Relaxed structures from a DFT study of Ag at the coincidence interface of Cu(001) with TiN(001)

They can include metastable forms and reference structures, such as a clean host or a free molecule. Learned potentials proposed many of the starting structures, and made any amorphous part.

A periodic cell (AgCu104N36Ti36), relaxed in r2SCAN with the first 31 atoms held:
177
Lattice="-7.5849 5.0566 0 -5.0566 -7.5849 0 3.7924 -2.5283 23.6599" pbc="T T T"
Ti -2.956 -7.203 19.231
Ti -5.434 -5.484 19.231
N -3.381 -5.057 19.236
Ti -1.305 -4.626 19.229
Ti -8.009 -3.838 19.235
Ti -3.754 -2.96 19.229
N -1.678 -2.529 19.236
Ti 0.374 -2.102 19.231
N 2.525 -1.682 19.234
Ti -2.104 -0.383 19.231
N -0.001 -0.001 19.191
Ti -4.635 1.309 19.235
N -2.529 1.681 19.234
N -0.866 -6.723 19.313
N 0.861 -4.191 19.315
N -5.921 -3.395 19.315
Ti -6.322 -1.265 19.269
N -4.193 -0.863 19.313
Cu -1.182 -6.408 21.412
Cu 1.172 -3.877 21.412
Cu -6.232 -3.709 21.412
Cu -3.877 -1.178 21.412
Cu -6.346 -6.317 21.674
Cu -3.788 -6.297 21.678
Cu -1.272 -1.289 21.678
Cu 1.286 -1.269 21.674
Cu -1.25 -8.886 21.751
Cu -3.756 -3.778 21.751
Cu -1.303 -3.808 21.751
Cu -3.809 1.3 21.751
Cu -6.322 -1.265 21.855
Cu -5.054 -6.326 1.536
Cu -10.102 -3.797 1.527
Cu -7.576 -3.787 1.527
Cu -2.515 -3.789 1.546
Cu -7.569 -1.276 1.543
Cu -5.043 -1.252 1.544
Cu -5.038 1.259 1.528
Cu -2.514 1.269 1.527
Cu -7.564 3.799 1.536
Cu -5.036 -3.799 1.552
Cu -10.087 -1.256 1.55
Cu -2.528 -1.27 1.553
Cu -7.578 1.274 1.553
Cu -8.827 -5.057 3.31
Cu -6.309 -5.056 3.308
Cu -3.772 -5.06 3.327
Cu -11.351 -2.524 3.317
Cu -8.835 -2.539 3.325
Cu -6.3 -2.528 3.325
Cu -3.775 -2.521 3.339
Cu -1.246 -2.516 3.332
Cu -8.825 -0.001 3.331
Cu -6.296 0.002 3.324
Cu -3.763 0.012 3.333
Cu -1.251 -0.001 3.324
Cu -6.292 2.531 3.308
Cu -5.044 -6.313 5.085
Cu -10.083 -3.817 5.107
Cu -7.563 -3.815 5.101
Cu -5.052 -3.806 5.094
Cu -2.504 -3.792 5.096
Cu -10.095 -1.277 5.114
Cu -7.561 -1.271 5.095
Cu -5.027 -1.25 5.106
Cu 0.047 -1.26 5.089
Cu -2.491 -1.244 5.135
Cu -7.537 1.278 5.086
Cu -5.02 1.292 5.103
Cu -2.498 1.295 5.12
Cu -3.78 -2.559 6.846
Cu -8.814 0.02 6.842
Cu -3.773 -7.643 6.87
Cu -3.822 -5.082 6.871
Cu -8.81 -2.582 6.853
Cu -6.296 -2.552 6.857
Cu -1.151 -2.52 6.856
Cu -6.295 0.041 6.857
Cu -3.766 0.067 6.869
Cu -1.187 0.082 6.879
Cu -8.809 -5.045 7.003
Cu -6.319 -5.043 6.977
Cu -6.241 2.533 6.959
Cu -2.437 -1.193 8.401
Cu -2.497 -6.44 8.47
Cu -2.503 -3.803 8.536
Cu -5.062 -1.342 8.553
Cu -7.545 -1.163 8.566
Cu -5.017 -6.333 8.738
Cu -7.546 -3.658 8.705
Cu 0.127 -1.253 8.734
Cu -5.031 1.186 8.688
Cu -5.003 -3.84 8.809
Cu -7.594 1.335 8.792
Cu -9.972 -3.988 9.146
Cu -2.516 1.515 9.099
Cu -3.35 -5.203 10.25
Cu -1.675 -2.404 10.251
Cu -6.288 -2.459 10.421
Cu -8.818 -1.97 10.369
Ag -3.67 -0.504 10.443
Cu -6.349 -0.011 10.395
Cu -1.1 -0.062 10.469
Cu -3.664 -7.536 10.611
Cu -5.695 -5.208 10.935
Cu -1.102 -4.613 10.998
Cu -8.007 -4.133 11.045
Cu -3.952 -3.042 11.023
Cu 0.608 -2.319 10.971
Cu -4.697 1.731 11.036
N -2.98 -7.172 12.963
N -5.502 -5.476 12.974
Ti -3.378 -5.107 12.958
N -1.265 -4.644 12.988
Ti -10.134 -4.134 13.008
N -8.027 -3.793 13.011
Ti -5.928 -3.353 13.023
N -3.812 -2.947 13.001
Ti -1.705 -2.487 12.963
N 0.416 -2.118 12.991
Ti -8.381 -1.678 12.977
N -6.328 -1.268 13.025
N -2.114 -0.422 13.002
Ti -0.025 -0.003 12.986
Ti -6.732 0.818 13.02
N -4.639 1.258 13.006
Ti -2.533 1.605 13.003
Ti -4.284 -0.861 13.058
N -3.379 -5.063 15.018
N -1.697 -2.533 15.023
N -0.009 -0.003 15.025
N -2.537 1.681 15.035
N -5.068 3.374 15.037
Ti -2.95 -7.154 15.082
Ti -5.488 -5.477 15.064
Ti -1.278 -4.635 15.066
Ti -8.018 -3.8 15.072
N -5.91 -3.377 15.064
Ti -3.793 -2.97 15.074
Ti 0.407 -2.113 15.067
N -8.437 -1.685 15.05
Ti -6.341 -1.269 15.127
N -4.228 -0.849 15.074
Ti -2.119 -0.432 15.093
N -6.751 0.842 15.062
Ti -4.644 1.279 15.077
Ti -2.538 -9.263 17.159
N -2.952 -7.165 17.191
Ti -0.842 -6.741 17.19
N -5.479 -5.478 17.185
Ti -3.37 -5.068 17.159
N -1.268 -4.635 17.189
Ti 0.837 -4.221 17.187
N -8.009 -3.793 17.198
Ti -5.906 -3.368 17.187
N -3.799 -2.954 17.194
Ti -1.695 -2.522 17.162
N 0.413 -2.11 17.186
N -6.327 -1.266 17.24
Ti -4.226 -0.847 17.184
N -2.114 -0.422 17.199
Ti -0.005 -0.001 17.157
N -4.644 1.265 17.201
Ti -2.529 1.675 17.159
Cu -5.051 -7.585 23.414
Cu -2.506 -7.56 23.389
Cu 0.009 -7.61 23.428
Cu -2.499 -5.087 23.43
Cu -0.019 -5.058 23.426
Cu -7.544 -5.033 23.425
Cu -5.074 -5.042 23.39
Cu 2.499 -2.552 23.427
Cu -5.024 -2.523 23.426
Cu -2.545 -2.499 23.432
Cu 0.029 -2.544 23.389
Cu -5.054 0.024 23.427
Cu -2.54 -0.025 23.39

A periodic cell (AgCu104N36Ti36), relaxed in r2SCAN with the first 31 atoms held:
177
Lattice="-7.5849 5.0566 0 -5.0566 -7.5849 0 3.7924 -2.5283 23.6599" pbc="T T T"
Ti -2.956 -7.203 19.231
Ti -5.434 -5.484 19.231
N -3.381 -5.057 19.236
Ti -1.305 -4.626 19.229
Ti -8.009 -3.838 19.235
Ti -3.754 -2.96 19.229
N -1.678 -2.529 19.236
Ti 0.374 -2.102 19.231
N 2.525 -1.682 19.234
Ti -2.104 -0.383 19.231
N -0.001 -0.001 19.191
Ti -4.635 1.309 19.235
N -2.529 1.681 19.234
N -0.866 -6.723 19.313
N 0.861 -4.191 19.315
N -5.921 -3.395 19.315
Ti -6.322 -1.265 19.269
N -4.193 -0.863 19.313
Cu -1.182 -6.408 21.412
Cu 1.172 -3.877 21.412
Cu -6.232 -3.709 21.412
Cu -3.877 -1.178 21.412
Cu -6.346 -6.317 21.674
Cu -3.788 -6.297 21.678
Cu -1.272 -1.289 21.678
Cu 1.286 -1.269 21.674
Cu -1.25 -8.886 21.751
Cu -3.756 -3.778 21.751
Cu -1.303 -3.808 21.751
Cu -3.809 1.3 21.751
Cu -6.322 -1.265 21.855
Cu -5.076 -6.322 1.533
Cu -10.125 -3.792 1.525
Cu -7.6 -3.783 1.525
Cu -5.058 -3.797 1.549
Cu -2.537 -3.787 1.546
Cu -7.594 -1.271 1.54
Cu -5.067 -1.246 1.539
Cu -5.062 1.266 1.525
Cu -2.536 1.274 1.525
Cu -7.585 3.802 1.535
Cu -10.11 -1.251 1.551
Cu -2.55 -1.267 1.551
Cu -7.602 1.28 1.551
Cu -3.807 -5.055 3.326
Cu -6.343 -5.049 3.304
Cu -11.384 -2.519 3.317
Cu -8.868 -2.533 3.325
Cu -6.335 -2.521 3.316
Cu -3.811 -2.516 3.331
Cu -1.277 -2.512 3.334
Cu -8.856 0.004 3.332
Cu -6.332 0.009 3.318
Cu -3.801 0.021 3.323
Cu -1.284 0.005 3.316
Cu -6.326 2.537 3.31
Cu -3.807 2.537 3.308
Cu -5.09 -6.306 5.081
Cu -10.126 -3.808 5.111
Cu -7.606 -3.803 5.099
Cu -5.101 -3.791 5.088
Cu -2.551 -3.784 5.091
Cu -10.137 -1.272 5.112
Cu -7.597 -1.271 5.095
Cu -5.076 -1.24 5.095
Cu -2.545 -1.23 5.115
Cu 0.003 -1.248 5.088
Cu -7.575 1.282 5.09
Cu -5.067 1.294 5.101
Cu -2.548 1.304 5.106
Cu -3.839 -2.528 6.831
Cu -1.231 -2.499 6.83
Cu -8.851 0.017 6.824
Cu -3.826 -7.619 6.873
Cu -3.887 -5.062 6.854
Cu -8.857 -2.574 6.867
Cu -6.344 -2.543 6.875
Cu -6.333 0.029 6.875
Cu -3.826 0.079 6.874
Cu -1.269 0.092 6.861
Cu -6.379 -5.036 6.967
Cu -6.305 2.536 6.952
Cu -3.802 2.536 6.984
Cu -2.532 -1.166 8.44
Cu -2.553 -6.364 8.459
Cu -2.562 -3.775 8.482
Cu -5.084 -1.331 8.584
Cu -7.599 -1.19 8.609
Cu -0.044 -1.204 8.648
Cu -5.128 -6.3 8.731
Cu -7.6 -3.703 8.709
Cu -5.073 1.228 8.724
Cu -7.669 1.27 8.703
Cu -5.05 -3.826 8.806
Cu -10.073 -3.853 8.926
Cu -2.622 1.454 9.146
Cu -1.738 -2.447 10.246
Cu -3.358 -5.122 10.254
Cu -6.352 -2.479 10.417
Cu -8.937 -2.048 10.366
Cu -3.725 -0.613 10.37
Cu -6.278 -0.059 10.397
Cu -3.828 -7.443 10.482
Cu -1.286 -0.085 10.536
Ag 0.808 -2.429 10.734
Cu -5.683 -5.246 10.951
Cu -1.067 -4.681 10.967
Cu -4.009 -2.961 11.017
Cu -8.003 -4.163 11.053
Cu -4.457 1.511 11.079
N -2.954 -7.18 12.982
N -5.482 -5.476 12.982
Ti -3.358 -5.107 12.954
N -1.244 -4.645 12.971
Ti -10.116 -4.153 13.03
N -8.009 -3.799 13.015
Ti -5.916 -3.348 13.021
N -3.795 -2.949 12.993
Ti -1.675 -2.487 12.964
N 0.434 -2.112 13.044
Ti -8.378 -1.688 12.978
N -6.316 -1.268 13.022
Ti -4.256 -0.852 12.986
N -2.078 -0.425 12.98
Ti 0.016 -0.014 12.997
Ti -6.724 0.811 13.037
N -4.62 1.256 13.027
Ti -2.491 1.602 13.016
N -5.051 -7.587 15.031
N -3.364 -5.061 15.016
N -10.107 -4.216 15.045
N -1.685 -2.535 15.022
N -2.52 1.677 15.042
Ti -2.934 -7.155 15.088
Ti -5.466 -5.474 15.069
Ti -1.27 -4.638 15.063
Ti -8.002 -3.801 15.076
N -5.895 -3.376 15.062
Ti -3.784 -2.957 15.064
Ti 0.421 -2.116 15.093
N -8.422 -1.687 15.051
Ti -6.318 -1.27 15.119
N -4.211 -0.851 15.054
Ti -2.109 -0.438 15.088
N -6.738 0.836 15.068
Ti -4.623 1.261 15.077
Ti -2.53 -9.265 17.16
N -2.945 -7.165 17.196
Ti -0.835 -6.74 17.19
N -5.472 -5.478 17.186
Ti -3.364 -5.067 17.159
N -1.262 -4.637 17.189
Ti 0.842 -4.225 17.185
N -8.001 -3.793 17.2
Ti -5.898 -3.366 17.186
N -3.792 -2.953 17.19
Ti -1.691 -2.523 17.161
N 0.419 -2.111 17.198
N -6.319 -1.267 17.238
Ti -4.218 -0.848 17.191
N -2.109 -0.423 17.196
Ti 0.001 -0.001 17.159
N -4.636 1.261 17.202
Ti -2.52 1.674 17.16
Cu -2.517 -7.558 23.388
Cu -0.002 -7.607 23.427
Cu -2.511 -5.084 23.43
Cu -0.031 -5.059 23.425
Cu -7.556 -5.031 23.426
Cu -5.086 -5.039 23.388
Cu 2.488 -2.551 23.425
Cu -5.036 -2.523 23.425
Cu -2.558 -2.495 23.429
Cu 0.018 -2.541 23.389
Cu -5.066 0.028 23.427
Cu -2.551 -0.023 23.388
Cu -0.006 0.002 23.412

A periodic cell (AgCu104N36Ti36), relaxed in r2SCAN with the first 31 atoms held:
177
Lattice="-7.5849 5.0566 0 -5.0566 -7.5849 0 3.7924 -2.5283 23.6599" pbc="T T T"
Ti -2.956 -7.203 19.231
Ti -5.434 -5.484 19.231
N -3.381 -5.057 19.236
Ti -1.305 -4.626 19.229
Ti -8.009 -3.838 19.235
Ti -3.754 -2.96 19.229
N -1.678 -2.529 19.236
Ti 0.374 -2.102 19.231
N 2.525 -1.682 19.234
Ti -2.104 -0.383 19.231
N -0.001 -0.001 19.191
Ti -4.635 1.309 19.235
N -2.529 1.681 19.234
N -0.866 -6.723 19.313
N 0.861 -4.191 19.315
N -5.921 -3.395 19.315
Ti -6.322 -1.265 19.269
N -4.193 -0.863 19.313
Cu -1.182 -6.408 21.412
Cu 1.172 -3.877 21.412
Cu -6.232 -3.709 21.412
Cu -3.877 -1.178 21.412
Cu -6.346 -6.317 21.674
Cu -3.788 -6.297 21.678
Cu -1.272 -1.289 21.678
Cu 1.286 -1.269 21.674
Cu -1.25 -8.886 21.751
Cu -3.756 -3.778 21.751
Cu -1.303 -3.808 21.751
Cu -3.809 1.3 21.751
Cu -6.322 -1.265 21.855
Cu -5.05 -6.327 1.534
Cu -10.099 -3.799 1.529
Cu -7.574 -3.79 1.528
Cu -5.033 -3.803 1.548
Cu -2.511 -3.794 1.543
Cu -10.085 -1.257 1.55
Cu -7.568 -1.277 1.541
Cu -5.041 -1.252 1.543
Cu -5.035 1.26 1.53
Cu -2.511 1.269 1.528
Cu -7.557 3.797 1.533
Cu -2.524 -1.272 1.551
Cu -7.574 1.273 1.552
Cu -8.822 -5.056 3.316
Cu -6.301 -5.059 3.308
Cu -3.768 -5.064 3.329
Cu -11.346 -2.523 3.317
Cu -8.83 -2.538 3.326
Cu -6.297 -2.533 3.318
Cu -3.77 -2.53 3.33
Cu -1.239 -2.521 3.327
Cu -8.822 -0.002 3.331
Cu -6.296 0.001 3.322
Cu -3.76 0.01 3.329
Cu -1.242 -0.003 3.316
Cu -6.29 2.531 3.313
Cu -5.033 -6.324 5.093
Cu -10.082 -3.805 5.106
Cu -7.548 -3.809 5.102
Cu -5.045 -3.81 5.096
Cu -2.498 -3.791 5.1
Cu -10.086 -1.272 5.12
Cu -7.554 -1.277 5.096
Cu -5.024 -1.268 5.086
Cu -2.48 -1.255 5.115
Cu 0.047 -1.255 5.093
Cu -7.54 1.277 5.09
Cu -5.021 1.283 5.099
Cu -2.483 1.283 5.109
Cu -3.773 -2.54 6.848
Cu -6.279 -0.006 6.842
Cu -3.747 0.027 6.831
Cu -3.754 -7.639 6.905
Cu -3.814 -5.078 6.865
Cu -8.796 -5.039 6.927
Cu -8.802 -2.562 6.862
Cu -6.267 -2.561 6.884
Cu -1.174 -2.504 6.879
Cu -8.788 0.036 6.856
Cu -1.183 0.059 6.895
Cu -6.284 2.535 6.919
Cu -6.308 -5.075 6.971
Cu -2.464 -6.35 8.487
Cu -2.526 -3.77 8.533
Cu -2.465 -1.148 8.476
Cu -7.487 -1.198 8.577
Cu -7.578 -3.726 8.67
Cu -4.974 -1.425 8.689
Cu -4.981 -6.374 8.765
Cu -5.016 -3.899 8.789
Cu 0.1 -1.287 8.754
Ag -5.011 1.221 8.771
Cu -7.639 1.275 8.844
Cu -10.025 -3.786 8.986
Cu -2.422 1.456 9.145
Cu -3.36 -5.141 10.275
Cu -1.678 -2.416 10.273
Cu -6.338 -2.615 10.397
Cu -8.793 -1.988 10.362
Cu -3.594 -0.504 10.44
Cu -6.316 -0.2 10.53
Cu -1.119 -0.101 10.519
Cu -3.651 -7.499 10.66
Cu -5.703 -5.225 10.941
Cu -1.082 -4.635 11.005
Cu -8.091 -4.211 11.015
Cu -3.976 -2.918 10.979
Cu 0.653 -2.343 10.963
Cu -4.656 1.536 11.186
N -2.984 -7.175 12.954
N -5.506 -5.472 12.974
Ti -3.383 -5.094 12.956
N -1.27 -4.641 12.99
Ti -10.135 -4.137 13.017
N -8.035 -3.796 13
Ti -5.934 -3.347 13.01
N -3.818 -2.944 12.981
Ti -1.706 -2.483 12.956
N 0.418 -2.122 12.99
Ti -8.389 -1.684 12.97
N -6.332 -1.262 13.02
Ti -4.28 -0.856 13.002
N -2.111 -0.42 12.993
Ti -0.022 -0.01 12.994
Ti -6.754 0.823 13.041
Ti -2.516 1.606 13.008
N -4.643 1.253 13.077
N -3.382 -5.059 15.015
N -1.7 -2.531 15.021
N -8.438 -1.686 15.048
N -0.01 -0.002 15.028
N -2.534 1.682 15.04
N -5.07 3.376 15.043
Ti -2.95 -7.149 15.08
Ti -5.484 -5.473 15.066
Ti -1.289 -4.636 15.067
Ti -8.019 -3.799 15.071
N -5.911 -3.375 15.057
Ti -3.798 -2.96 15.066
Ti 0.406 -2.113 15.073
Ti -6.337 -1.268 15.12
N -4.228 -0.851 15.061
Ti -2.128 -0.433 15.092
N -6.756 0.841 15.073
Ti -4.64 1.27 15.087
Ti -2.537 -9.26 17.161
N -2.953 -7.165 17.19
Ti -0.841 -6.742 17.189
N -5.479 -5.476 17.185
Ti -3.372 -5.066 17.157
N -1.27 -4.636 17.189
Ti 0.832 -4.223 17.188
N -8.009 -3.792 17.198
Ti -5.908 -3.366 17.185
N -3.8 -2.953 17.19
Ti -1.697 -2.52 17.161
N 0.412 -2.109 17.188
N -6.327 -1.266 17.238
Ti -4.225 -0.849 17.191
N -2.115 -0.422 17.197
Ti -0.006 -0.003 17.156
N -4.644 1.263 17.206
Ti -2.525 1.677 17.162
Cu -5.05 -7.586 23.413
Cu -2.505 -7.561 23.388
Cu 0.011 -7.612 23.426
Cu -2.498 -5.088 23.43
Cu -0.018 -5.059 23.426
Cu -7.542 -5.034 23.424
Cu -5.073 -5.043 23.391
Cu 2.5 -2.552 23.427
Cu -5.022 -2.524 23.425
Cu -2.543 -2.5 23.432
Cu 0.03 -2.544 23.389
Cu -5.052 0.023 23.427
Cu -2.537 -0.026 23.389

A slab (AgCu104N36Ti36), relaxed in r2SCAN with the first 31 atoms held:
177
Lattice="-7.5849 5.0566 0 -5.0566 -7.5849 0 0 0 35.75" pbc="T T F"
Ti -5.434 -5.484 12.796
N -3.381 -5.057 12.801
Ti -8.009 -3.838 12.8
Ti -3.754 -2.96 12.795
Ti -10.541 -2.147 12.797
Ti -6.322 -1.265 12.835
Ti -2.104 -0.383 12.797
N -0.001 -0.001 12.756
Ti -8.89 0.43 12.795
Ti -4.635 1.309 12.8
N -2.529 1.681 12.799
N -9.263 2.527 12.801
Ti -7.211 2.954 12.796
N -5.06 3.374 12.799
N -5.921 -3.395 12.881
N -8.451 -1.667 12.879
N -4.193 -0.863 12.879
N -6.724 0.865 12.881
Cu -6.232 -3.709 14.977
Cu -8.767 -1.352 14.977
Cu -3.877 -1.178 14.977
Cu -6.413 1.179 14.977
Cu -6.346 -6.317 15.24
Cu -1.272 -1.289 15.243
Cu -11.373 -1.241 15.243
Cu -6.299 3.787 15.24
Cu -8.835 -3.83 15.317
Cu -3.756 -3.778 15.316
Cu -8.888 1.248 15.316
Cu -3.809 1.3 15.317
Cu -6.322 -1.265 15.42
N -5.481 -5.478 6.497
N -8.008 -3.79 6.499
N -3.795 -2.949 6.499
N -10.537 -2.105 6.498
N -6.323 -1.263 6.511
N -2.108 -0.421 6.498
N -8.849 0.422 6.499
N -4.637 1.263 6.5
N -7.164 2.951 6.497
Ti -7.588 -5.895 6.649
Ti -3.369 -5.055 6.648
Ti -1.69 -2.528 6.649
Ti -0.002 0.001 6.641
Ti -5.057 3.368 6.649
Ti -5.899 -3.367 6.661
Ti -8.425 -1.687 6.662
Ti -4.22 -0.84 6.661
Ti -6.746 0.839 6.662
N -7.586 -5.897 8.606
N -3.371 -5.057 8.605
N -5.9 -3.367 8.629
N -1.689 -2.527 8.606
N -8.426 -1.686 8.629
N -4.219 -0.841 8.629
N -0.002 0.001 8.594
N -6.746 0.84 8.629
N -5.059 3.37 8.606
Ti -5.478 -5.472 8.656
Ti -8.005 -3.79 8.66
Ti -3.796 -2.946 8.66
Ti -10.533 -2.108 8.656
Ti -6.322 -1.264 8.675
Ti -2.113 -0.42 8.656
Ti -8.85 0.419 8.66
Ti -4.641 1.263 8.661
Ti -7.167 2.946 8.656
Ti -7.585 -5.898 10.707
Ti -5.904 -3.37 10.729
Ti -1.688 -2.525 10.706
Ti -8.428 -1.685 10.732
Ti -4.218 -0.843 10.731
Ti -10.957 -0.003 10.706
Ti -0.001 0 10.709
Ti -6.741 0.842 10.73
Ti -5.06 3.371 10.707
N -5.476 -5.477 10.764
N -8.006 -3.79 10.775
N -3.796 -2.948 10.774
N -10.535 -2.109 10.765
N -6.323 -1.264 10.804
N -2.111 -0.418 10.765
N -8.848 0.42 10.774
N -4.639 1.263 10.776
N -7.168 2.949 10.764
Cu -7.554 -5.035 17
Cu -5.081 -5.042 16.962
Cu -7.584 -2.553 16.998
Cu -10.1 -2.506 16.962
Cu -5.033 -2.526 16.999
Cu -2.552 -2.497 17.001
Cu -10.094 -0.031 17.002
Cu -7.611 -0.003 16.999
Cu -5.061 0.024 17.002
Cu -2.545 -0.023 16.963
Cu -0.002 -0.001 16.989
Cu -7.563 2.513 16.961
Cu -5.091 2.506 17.002
Cu -6.325 -6.326 18.771
Cu -8.861 -3.796 18.778
Cu -6.313 -3.788 18.789
Cu -3.791 -3.804 18.777
Cu -11.385 -1.261 18.769
Cu -8.846 -1.275 18.788
Cu -6.323 -1.265 18.784
Cu -3.798 -1.254 18.791
Cu -1.26 -1.268 18.772
Cu -8.854 1.277 18.778
Cu -6.334 1.26 18.791
Cu -3.782 1.269 18.78
Cu -6.32 3.799 18.771
Cu -5.057 -7.583 20.57
Cu -7.583 -5.054 20.574
Cu -5.059 -5.063 20.57
Cu -10.122 -2.524 20.57
Cu -7.589 -2.533 20.577
Cu -5.052 -2.531 20.574
Cu -2.533 -2.528 20.574
Cu -10.113 -0.003 20.57
Cu -7.595 0.001 20.574
Cu -5.058 0.006 20.571
Cu -2.522 -0.002 20.571
Cu -7.584 2.536 20.573
Cu -5.06 2.529 20.571
Cu -6.324 -1.263 22.347
Cu -6.321 -6.32 22.365
Cu -8.855 -3.791 22.355
Cu -6.319 -3.793 22.36
Cu -3.793 -3.797 22.362
Cu -11.38 -1.262 22.365
Cu -8.853 -1.267 22.366
Cu -3.795 -1.262 22.357
Cu -1.263 -1.263 22.358
Cu -8.853 1.267 22.356
Cu -6.324 1.266 22.357
Cu -3.79 1.265 22.353
Cu -6.322 3.796 22.365
Cu -7.592 -5.051 24.148
Cu -7.581 -2.53 24.148
Cu -5.058 -2.524 24.145
Cu -2.528 -2.523 24.148
Cu -7.585 0 24.145
Cu -5.059 0.001 24.145
Cu -2.532 0.001 24.146
Cu -7.59 2.525 24.15
Cu -5.058 2.525 24.145
Cu -5.062 -5.053 24.154
Cu -10.112 -2.53 24.154
Cu -10.111 0.004 24.153
Cu -0.004 -0.002 24.155
Cu -6.324 -6.318 25.943
Cu -3.794 -3.792 25.944
Cu -11.379 -1.262 25.93
Cu -8.85 -1.265 25.945
Cu -6.321 -1.264 25.942
Cu -3.794 -1.261 25.942
Cu -6.325 1.263 25.942
Cu -3.795 1.267 25.942
Cu -6.322 3.793 25.944
Cu -8.858 -3.785 25.951
Cu -6.317 -3.796 25.95
Cu -1.26 -1.258 25.95
Cu -8.857 1.26 25.951
Cu -7.599 -5.054 27.679
Cu -5.081 -5.035 27.704
Cu -10.096 -2.547 27.706
Cu -7.575 -2.529 27.68
Cu -5.053 -2.518 27.679
Cu -2.529 -2.515 27.679
Cu -10.096 0.022 27.705
Cu -7.577 -0.003 27.68
Cu -5.058 0.001 27.677
Cu -2.539 0.006 27.68
Cu -0.021 -0.02 27.704
Cu -7.589 2.518 27.681
Cu -5.064 2.519 27.678
Ag -11.384 -1.262 29.538
